Relaxed structures from a DFT study of the (50-51) twin boundary in WC-type MoP

They can include metastable forms and reference structures, such as a clean host or a free molecule. Learned potentials proposed many of the starting structures, and made any amorphous part.

One form of the boundary (46 Mo and 46 P atoms), relaxed in r2SCAN:
92
Lattice="3.2352 0 0 -1.6176 16.1514 0 0 0 25.8473" pbc="T T T"
Mo 1.618 10.884 0.246
P 0 15.78 0.204
P 0 12.618 0.812
Mo 1.618 7.745 0.892
Mo 1.618 4.634 1.372
P 0 9.452 1.498
Mo 1.618 1.5 1.806
P 0 6.346 2.142
Mo 0 14.509 2.318
P 0 3.241 2.488
P 0 0.052 2.929
Mo 0 11.408 2.97
Mo 0 8.251 3.63
P 1.618 13.15 3.562
P 1.618 10.008 4.147
Mo 0 5.079 4.287
Mo 0 1.927 4.452
Mo 1.618 14.994 5.074
P 1.618 6.706 5.186
P 1.618 3.547 5.304
P 1.618 0.518 5.67
Mo 1.618 12.031 5.709
Mo 1.618 8.827 6.217
P 0 13.884 6.615
P 0 10.627 6.711
Mo 0 3.207 7.147
Mo 0 6.381 7.416
P 1.618 1.362 7.661
P 1.618 4.674 8.258
Mo 0 9.242 8.551
Mo 0 12.38 8.589
P 1.618 7.519 8.827
Mo 0 15.618 9.266
P 1.618 10.788 9.477
Mo 1.618 2.676 9.804
P 1.618 13.859 9.764
P 0 0.891 10.382
Mo 1.618 5.753 10.468
P 0 4.037 11.026
Mo 1.618 8.866 11.049
Mo 1.618 12.016 11.513
P 0 7.16 11.668
Mo 1.618 15.133 11.918
P 0 10.286 12.214
Mo 0 2.12 12.533
P 0 13.416 12.639
P 1.618 0.372 13.127
Mo 0 5.267 13.169
P 1.618 3.534 13.736
Mo 0 8.406 13.816
Mo 0 11.518 14.295
P 1.618 6.699 14.422
Mo 0 14.652 14.73
P 1.618 9.806 15.065
Mo 1.618 1.642 15.242
P 1.618 12.91 15.411
Mo 1.618 4.743 15.894
P 1.618 16.099 15.853
P 0 3.001 16.485
Mo 1.618 7.901 16.554
P 0 6.143 17.071
Mo 1.618 11.072 17.211
Mo 1.618 14.224 17.376
Mo 0 1.157 17.998
P 0 9.445 18.11
P 0 12.604 18.227
Mo 0 4.12 18.633
P 0 15.633 18.594
Mo 0 7.324 19.141
P 1.618 2.268 19.539
P 1.618 5.524 19.635
Mo 1.618 12.944 20.071
Mo 1.618 9.77 20.34
P 0 14.789 20.585
P 0 11.477 21.182
Mo 1.618 3.772 21.513
Mo 1.618 6.909 21.475
P 0 8.633 21.751
Mo 1.618 0.534 22.19
P 0 5.363 22.401
P 0 2.292 22.688
Mo 0 13.475 22.727
P 1.618 15.26 23.306
Mo 0 10.398 23.392
P 1.618 12.115 23.95
Mo 0 7.286 23.973
Mo 0 4.135 24.436
P 1.618 8.991 24.592
Mo 0 1.018 24.842
P 1.618 5.866 25.138
Mo 1.618 14.031 25.457
P 1.618 2.735 25.563

One form of the boundary (48 Mo and 48 P atoms), relaxed in r2SCAN:
96
Lattice="3.2352 0 0 -1.6176 16.1514 0 0 0 26.9562" pbc="T T T"
P 2.426 3.134 0.422
Mo -0.809 14.419 0.43
Mo -0.809 11.316 0.885
P 0.809 16.144 1.082
Mo -0.809 8.205 1.224
P 0.809 13.002 1.699
Mo 2.426 5.067 1.903
P 0.809 9.935 1.98
P 0.809 6.769 2.23
Mo 2.426 1.97 2.584
Mo 0.809 14.905 3.181
P 0.809 3.728 3.273
P 0.809 0.512 3.699
Mo 0.809 11.624 3.818
Mo 0.809 8.41 3.856
P 2.426 6.43 4.21
P -0.809 10 4.779
P -0.809 13.234 4.794
Mo 0.809 2.684 5.429
Mo -0.809 15.445 5.716
Mo 0.809 6.21 6.039
P 2.426 1.06 6.278
P 2.426 4.337 6.538
Mo 0.809 9.509 6.582
Mo 0.809 12.754 6.908
P 2.426 7.696 7.177
P -0.809 11.01 7.702
Mo 0.809 15.664 8.049
Mo 2.426 2.614 8.261
P -0.809 13.917 8.335
Mo 2.426 5.747 8.723
P 0.809 0.983 9.075
Mo -0.809 8.96 9.27
P 0.809 4.039 9.427
P 0.809 7.177 9.89
Mo -0.809 12.082 9.928
P 0.809 10.357 10.477
Mo -0.809 15.202 10.593
Mo 0.809 2.2 11.122
P 0.809 13.486 11.157
Mo 0.809 5.297 11.525
P 2.426 0.484 11.796
Mo 0.809 8.439 11.99
P 2.426 3.593 12.278
Mo 0.809 11.59 12.648
P 2.426 6.684 12.66
P -0.809 9.842 13.161
Mo 0.809 14.728 13.333
Mo 2.426 1.732 13.909
P -0.809 13.017 13.9
Mo 2.426 4.835 14.363
P 0.809 0.007 14.56
Mo 2.426 7.946 14.702
P 0.809 3.149 15.178
Mo -0.809 11.084 15.381
P 0.809 6.216 15.459
P 0.809 9.383 15.708
Mo -0.809 14.181 16.063
Mo 0.809 1.246 16.659
P 0.809 12.423 16.752
P 0.809 15.64 17.177
Mo 0.809 4.527 17.296
Mo 0.809 7.742 17.334
P -0.809 9.722 17.688
P 2.426 2.918 18.273
P 2.426 6.151 18.257
Mo 0.809 13.467 18.907
Mo 2.426 0.707 19.194
Mo 0.809 9.941 19.517
P -0.809 15.092 19.756
P -0.809 11.815 20.016
Mo 0.809 6.642 20.061
Mo 0.809 3.398 20.387
P -0.809 8.456 20.655
P 2.426 5.141 21.18
Mo 0.809 0.487 21.527
Mo -0.809 13.538 21.739
P 2.426 2.234 21.813
Mo -0.809 10.404 22.201
P 0.809 15.169 22.553
Mo 2.426 7.191 22.748
P 0.809 12.113 22.905
Mo 2.426 4.069 23.406
P 0.809 8.974 23.368
P 0.809 5.795 23.955
Mo 2.426 0.949 24.071
P 0.809 2.665 24.635
Mo 0.809 13.951 24.6
Mo 0.809 10.854 25.003
P -0.809 15.667 25.274
Mo 0.809 7.712 25.468
P -0.809 12.558 25.756
Mo 0.809 4.561 26.126
P -0.809 9.468 26.138
P 2.426 6.309 26.639
Mo 0.809 1.423 26.811

One form of the boundary (48 Mo and 48 P atoms), relaxed in r2SCAN:
96
Lattice="3.2352 0 0 -1.6176 16.1514 0 0 0 27.0973" pbc="T T T"
Mo 1.618 10.563 0.194
P 0 15.474 0.284
Mo 1.618 7.449 0.837
P 0 12.282 0.789
Mo 1.618 4.368 1.415
P 0 9.125 1.444
Mo 1.618 1.257 1.916
P 0 6.053 2.129
Mo 0 14.216 2.328
P 0 3.042 2.631
Mo 0 11.036 2.906
P 1.618 15.97 2.961
P 1.618 12.754 3.417
Mo 0 7.919 3.66
P 1.618 9.6 4.187
Mo 0 4.841 4.387
Mo 0 1.697 4.643
Mo 1.618 14.659 4.924
P 1.618 6.592 5.149
P 1.618 3.405 5.547
Mo 1.618 11.618 5.506
P 1.618 0.181 5.582
P 0 13.257 6.23
Mo 1.618 8.609 6.454
P 0 10.406 6.844
Mo 0 0.148 7.396
Mo 0 3.33 7.474
P 0 14.564 7.978
Mo 0 6.576 8.081
P 1.618 1.703 8.383
P 1.618 4.8 8.677
Mo 0 9.566 8.979
P 1.618 7.84 9.331
Mo 0 12.757 9.569
P 1.618 11.047 10.018
Mo 0 15.942 10.02
Mo 1.618 2.948 10.432
P 1.618 14.181 10.643
Mo 1.618 6.038 10.927
P 0 1.223 11.116
P 0 4.352 11.603
Mo 1.618 9.151 11.571
P 0 7.433 12.179
Mo 1.618 12.28 12.173
Mo 1.618 15.42 12.712
P 0 10.539 12.805
Mo 0 2.445 13.177
P 0 13.676 13.372
Mo 0 5.588 13.743
P 1.618 0.677 13.833
P 1.618 3.869 14.338
Mo 0 8.702 14.386
P 1.618 7.027 14.993
Mo 0 11.784 14.963
Mo 0 14.894 15.464
P 1.618 10.098 15.678
Mo 1.618 1.936 15.877
P 1.618 13.109 16.18
P 0 0.182 16.51
Mo 1.618 5.115 16.455
P 0 3.398 16.965
Mo 1.618 8.233 17.209
P 0 6.552 17.736
Mo 1.618 11.31 17.936
Mo 1.618 14.455 18.192
Mo 0 1.492 18.473
P 0 9.56 18.698
Mo 0 4.533 19.055
P 0 12.746 19.095
P 0 15.97 19.131
P 1.618 2.895 19.779
Mo 0 7.542 20.003
P 1.618 5.745 20.392
Mo 1.618 16.003 20.945
Mo 1.618 12.822 21.023
P 1.618 1.588 21.527
Mo 1.618 9.576 21.63
P 0 14.449 21.931
P 0 11.351 22.226
Mo 1.618 6.585 22.528
P 0 8.312 22.88
Mo 1.618 3.395 23.118
Mo 1.618 0.21 23.569
P 0 5.105 23.567
Mo 0 13.204 23.981
P 0 1.97 24.192
Mo 0 10.113 24.476
P 1.618 14.928 24.665
Mo 0 7 25.12
P 1.618 11.8 25.152
Mo 0 3.872 25.722
P 1.618 8.718 25.727
Mo 0 0.731 26.261
P 1.618 5.612 26.354
Mo 1.618 13.707 26.725
P 1.618 2.475 26.921

One form of the boundary (98 Mo and 98 P atoms), relaxed in r2SCAN:
196
Lattice="6.4705 0 0 -1.6176 16.1514 0 0 0 27.6945" pbc="T T T"
P 0.809 1.284 0.012
P 4.044 1.285 0.014
Mo 0.812 9.502 0.501
Mo 4.041 9.502 0.501
P -0.809 14.289 0.659
P 2.426 14.283 0.665
Mo 0.815 6.355 0.98
Mo 4.038 6.355 0.98
P -0.809 11.225 1.23
P 2.426 11.23 1.234
Mo 0.814 3.194 1.523
Mo 4.038 3.194 1.523
P -0.809 8.096 1.624
P 2.426 8.109 1.634
P 2.426 4.9 2.11
P 5.662 4.901 2.112
Mo 0.807 0.081 2.154
Mo 4.046 0.079 2.155
P 5.662 1.807 2.75
P 2.426 1.793 2.76
Mo -0.809 13.101 2.82
Mo 2.427 13.098 2.831
Mo -0.808 9.94 3.343
Mo 2.426 9.945 3.348
P 0.808 14.866 3.361
P 4.045 14.865 3.36
Mo 2.427 6.753 3.642
Mo 5.662 6.781 3.623
Mo 2.427 3.719 4.222
Mo 5.663 3.686 4.238
P 0.808 11.617 4.211
P 4.045 11.616 4.211
P 0.801 8.445 4.359
P 4.052 8.446 4.358
Mo 2.426 0.642 4.896
Mo 5.662 0.648 4.891
P 0.797 5.379 4.928
P 4.056 5.379 4.927
Mo 0.807 13.641 5.443
Mo 4.046 13.643 5.443
P 0.804 2.472 5.635
P 4.05 2.471 5.634
Mo 2.427 8.309 6.137
P -0.81 15.411 6.1
P 2.428 15.41 6.1
Mo -0.809 8.269 6.175
Mo 2.427 5.85 6.566
Mo -0.809 11.425 6.581
Mo 2.427 11.418 6.591
P 5.66 6.154 7.186
P 0.796 9.665 7.221
P 4.057 9.665 7.222
Mo 4.049 1.15 7.708
Mo 0.804 1.151 7.708
P 0.812 12.859 7.757
P 4.041 12.859 7.758
Mo 0.722 4.47 8.297
Mo 4.13 4.47 8.298
P 0.808 15.789 8.549
P 4.044 15.788 8.557
Mo 0.756 7.643 8.723
Mo 4.097 7.643 8.724
P 2.427 2.698 8.815
P 5.662 2.678 8.874
P 2.426 5.907 9.323
Mo 0.802 10.824 9.316
Mo 4.051 10.823 9.317
P 5.662 5.869 9.556
P 2.426 9.063 9.938
P -0.809 9.048 9.971
Mo 0.808 13.913 10.016
Mo 4.045 13.909 10.02
Mo 2.427 0.912 10.55
P -0.809 12.186 10.536
P 2.426 12.186 10.53
Mo 5.662 0.906 10.566
Mo 2.426 4.033 10.958
Mo 5.662 4 11.069
P -0.807 15.34 11.161
P 2.425 15.338 11.162
Mo 2.427 7.15 11.52
Mo 5.662 7.148 11.584
P 0.826 2.339 11.712
P 4.027 2.339 11.712
Mo -0.809 10.281 12.082
Mo 2.426 10.286 12.072
P 0.826 5.416 12.224
P 4.027 5.416 12.224
P 0.822 8.536 12.731
P 4.031 8.536 12.731
Mo -0.808 13.436 12.653
Mo 2.425 13.436 12.657
Mo 0.813 0.443 13.261
Mo 4.04 0.443 13.261
P 0.81 11.683 13.262
P 4.043 11.684 13.261
Mo 0.811 3.558 13.841
Mo 4.042 3.558 13.842
P 0.809 14.866 13.861
P 4.044 14.868 13.86
Mo 0.812 6.649 14.348
Mo 4.041 6.649 14.348
P 2.427 1.869 14.513
P 5.662 1.863 14.506
Mo 0.815 9.796 14.828
Mo 4.038 9.796 14.827
P 2.427 4.921 15.081
P 5.662 4.927 15.077
Mo 0.815 12.957 15.37
Mo 4.039 12.957 15.37
P 2.426 8.042 15.481
P 5.661 8.056 15.471
P -0.809 11.251 15.96
P 2.427 11.251 15.957
Mo 0.806 16.073 16.002
Mo 4.046 16.071 16.001
P -0.809 14.344 16.597
P 2.426 14.359 16.608
Mo 2.426 3.053 16.678
Mo 5.661 3.051 16.667
P 0.808 1.286 17.208
P 4.045 1.285 17.209
Mo 2.427 6.206 17.196
Mo 5.661 6.211 17.19
Mo -0.809 9.37 17.47
Mo 2.426 9.398 17.489
P 0.808 4.536 18.058
P 4.045 4.535 18.058
Mo 2.426 12.432 18.069
Mo -0.81 12.465 18.085
P 0.801 7.705 18.206
P 4.051 7.706 18.206
Mo -0.809 15.503 18.738
Mo 2.427 15.509 18.743
P 0.797 10.772 18.774
P 4.055 10.773 18.776
Mo 0.807 2.509 19.29
Mo 4.046 2.51 19.29
P 0.803 13.681 19.481
P 4.049 13.68 19.482
P 2.425 0.741 19.947
P 5.663 0.741 19.948
Mo 2.426 7.843 19.984
Mo 5.662 7.882 20.023
Mo 2.426 4.734 20.438
Mo 5.662 4.726 20.428
Mo 2.425 10.301 20.413
P -0.807 9.997 21.034
P 0.795 6.486 21.07
P 4.057 6.486 21.069
P 0.812 3.292 21.605
P 4.041 3.292 21.604
Mo 0.804 15.001 21.555
Mo 4.049 15.001 21.556
Mo 0.723 11.681 22.145
Mo 4.13 11.682 22.145
P 0.809 0.364 22.404
P 4.044 0.363 22.396
Mo 0.756 8.509 22.571
Mo 4.096 8.508 22.57
P -0.809 13.474 22.721
P 2.426 13.453 22.662
Mo 0.802 5.329 23.164
Mo 4.051 5.327 23.163
P 2.427 10.245 23.17
P -0.809 10.282 23.403
P 2.427 7.088 23.786
P 5.661 7.104 23.818
Mo 0.808 2.242 23.867
Mo 4.045 2.239 23.863
P 2.427 3.965 24.377
P 5.661 3.966 24.383
Mo -0.809 15.245 24.414
Mo 2.426 15.239 24.397
Mo 2.426 12.118 24.805
Mo -0.809 12.152 24.916
P 2.428 0.813 25.009
P 5.66 0.811 25.008
Mo -0.809 9.003 25.432
Mo 2.426 9.001 25.368
P 0.826 13.813 25.56
P 4.027 13.813 25.559
Mo 2.426 5.866 25.919
Mo 5.662 5.87 25.929
P 0.826 10.736 26.071
P 4.027 10.735 26.071
Mo 2.427 2.715 26.504
Mo 5.661 2.715 26.5
P 0.822 7.616 26.578
P 4.031 7.616 26.578
P 0.81 4.468 27.109
P 4.043 4.469 27.109
Mo 0.813 15.709 27.108
Mo 4.04 15.709 27.108
Mo 0.811 12.594 27.689
Mo 4.041 12.594 27.689

The cleaved cell (48 Mo and 48 P atoms, net moment 0.6 μB), relaxed in r2SCAN:
96
Lattice="3.2352 0 0 -1.6176 16.1514 0 0 0 39.9562" pbc="T T F"
Mo 0.81 9.273 6.746
P 2.427 7.49 7.077
Mo 0.81 12.504 7.277
P -0.808 10.801 7.569
Mo 0.81 15.652 7.854
P -0.808 13.972 8.177
Mo 2.427 2.631 8.39
P 0.81 0.961 8.75
Mo 2.427 5.792 8.821
Mo -0.808 8.934 9.177
P 0.81 4.114 9.273
Mo -0.808 12.086 9.76
P 0.81 7.206 9.865
Mo -0.808 15.224 10.347
P 0.81 10.359 10.393
Mo 0.81 2.195 10.89
P 0.81 13.499 11.009
Mo 0.81 5.296 11.432
P 2.427 0.481 11.605
Mo 0.81 8.446 11.945
P 2.427 3.568 12.135
P 2.427 6.685 12.585
Mo 0.81 11.601 12.562
P -0.808 9.863 13.084
Mo 0.81 14.737 13.185
Mo 2.427 1.724 13.775
P -0.808 13.03 13.773
Mo 2.427 4.827 14.253
P 0.81 0.01 14.41
Mo 2.427 7.954 14.614
P 0.81 3.135 15.041
Mo -0.808 11.099 15.279
P 0.81 6.208 15.354
P 0.81 9.396 15.616
Mo -0.808 14.193 15.922
Mo 0.81 1.244 16.516
P 0.81 12.447 16.637
P 0.81 15.646 17.04
Mo 0.81 4.517 17.176
Mo 0.81 7.745 17.23
P -0.808 9.726 17.591
P 2.427 2.914 18.148
P 2.427 6.148 18.147
Mo 0.81 13.465 18.8
Mo 2.427 0.701 19.065
Mo 0.81 9.938 19.42
P -0.808 15.09 19.631
P -0.808 11.808 19.912
Mo 0.81 6.648 19.951
Mo 0.81 3.409 20.26
P -0.808 8.453 20.56
P 2.427 5.152 21.064
Mo 0.81 0.495 21.392
Mo -0.808 13.533 21.622
P 2.427 2.25 21.681
Mo -0.808 10.392 22.104
P 0.81 15.175 22.414
Mo 2.427 7.197 22.658
P 0.81 12.095 22.796
Mo 2.427 4.09 23.281
P 0.81 8.956 23.3
Mo 2.427 0.97 23.916
P 0.81 5.817 23.877
P 0.81 2.702 24.497
Mo 0.81 13.951 24.453
Mo 0.81 10.833 24.909
P -0.808 15.693 25.093
Mo 0.81 7.71 25.435
P -0.808 12.532 25.61
Mo 0.81 4.584 26.019
P -0.808 9.435 26.107
Mo 0.81 1.444 26.637
P 2.427 6.325 26.654
P 2.427 3.182 27.237
Mo -0.808 14.435 27.174
Mo -0.808 11.314 27.713
P 2.427 0.012 27.826
Mo -0.808 8.201 28.232
P 0.81 13.03 28.398
Mo 2.427 5.074 28.788
P 0.81 9.927 28.896
Mo 2.427 1.938 29.355
P 0.81 6.805 29.414
Mo 0.81 14.922 29.93
P 0.81 3.672 29.992
P 0.81 0.53 30.514
Mo 0.81 11.762 30.482
Mo 0.81 8.663 30.954
P -0.808 13.484 31.266
Mo 0.81 5.561 31.487
P -0.808 10.375 31.76
Mo 0.81 2.444 32.058
P 2.427 7.307 32.248
Mo -0.808 15.515 32.502
P 2.427 4.174 32.765
P 2.427 0.895 33.21

The cleaved cell (48 Mo and 48 P atoms), relaxed in r2SCAN:
96
Lattice="3.2352 0 0 -1.6176 16.1514 0 0 0 39.9562" pbc="T T F"
P 2.427 0.112 6.462
P 2.427 8.013 6.843
Mo -0.808 14.788 7.68
Mo 0.81 6.311 7.947
Mo 0.81 1.085 8.102
P 2.427 4.487 8.413
Mo 0.81 9.318 8.439
Mo 0.81 12.601 9.034
P 2.427 7.652 9.149
P -0.808 10.859 9.487
Mo 0.81 15.72 9.654
Mo 2.427 2.697 10.104
P -0.808 13.936 10.175
Mo 2.427 5.78 10.608
P 0.81 1.058 10.762
Mo -0.808 8.949 11.144
P 0.81 4.082 11.275
Mo -0.808 12.078 11.711
P 0.81 7.192 11.795
P 0.81 10.36 12.324
Mo -0.808 15.233 12.286
Mo 0.81 2.202 12.892
P 0.81 13.51 12.934
Mo 0.81 5.304 13.383
P 2.427 0.49 13.547
Mo 0.81 8.457 13.865
P 2.427 3.582 14.095
P 2.427 6.694 14.52
Mo 0.81 11.615 14.467
P -0.808 9.875 15.015
Mo 0.81 14.745 15.102
Mo 2.427 1.732 15.699
P -0.808 13.034 15.697
Mo 2.427 4.839 16.193
P 0.81 0.013 16.344
Mo 2.427 7.964 16.546
P 0.81 3.144 16.985
Mo -0.808 11.104 17.212
P 0.81 6.225 17.29
P 0.81 9.407 17.555
Mo -0.808 14.197 17.85
Mo 0.81 1.246 18.456
P 0.81 12.449 18.567
P 0.81 15.645 18.976
Mo 0.81 4.529 19.11
Mo 0.81 7.752 19.168
P -0.808 9.733 19.528
P 2.427 2.923 20.082
P 2.427 6.157 20.084
Mo 0.81 13.461 20.74
Mo 2.427 0.711 20.993
Mo 0.81 9.942 21.361
P -0.808 15.092 21.564
Mo 0.81 6.654 21.889
P -0.808 11.809 21.852
Mo 0.81 3.417 22.188
P -0.808 8.457 22.501
P 2.427 5.157 23.001
Mo 0.81 0.504 23.322
P 2.427 2.262 23.61
Mo -0.808 13.538 23.555
Mo -0.808 10.396 24.047
P 0.81 15.182 24.342
Mo 2.427 7.199 24.596
P 0.81 12.1 24.734
Mo 2.427 4.098 25.219
P 0.81 8.958 25.242
Mo 2.427 0.979 25.84
P 0.81 5.823 25.822
P 0.81 2.715 26.428
Mo 0.81 13.96 26.385
Mo 0.81 10.832 26.849
P -0.808 15.707 27.02
Mo 0.81 7.705 27.378
P -0.808 12.54 27.533
Mo 0.81 4.592 27.959
P -0.808 9.416 28.054
Mo 0.81 1.465 28.566
P 2.427 6.321 28.621
Mo -0.808 14.46 29.105
P 2.427 3.207 29.176
Mo -0.808 11.326 29.635
P 2.427 0.051 29.736
Mo -0.808 8.183 30.173
P 0.81 13.054 30.295
Mo 2.427 5.041 30.732
P 0.81 9.921 30.782
Mo 2.427 1.932 31.245
P 0.81 6.751 31.506
Mo 0.81 14.954 31.799
P 0.81 3.668 32.021
Mo 0.81 11.828 32.347
P 0.81 0.563 32.539
Mo 0.81 8.755 32.768
P -0.808 13.555 33.062
P -0.808 10.274 33.495
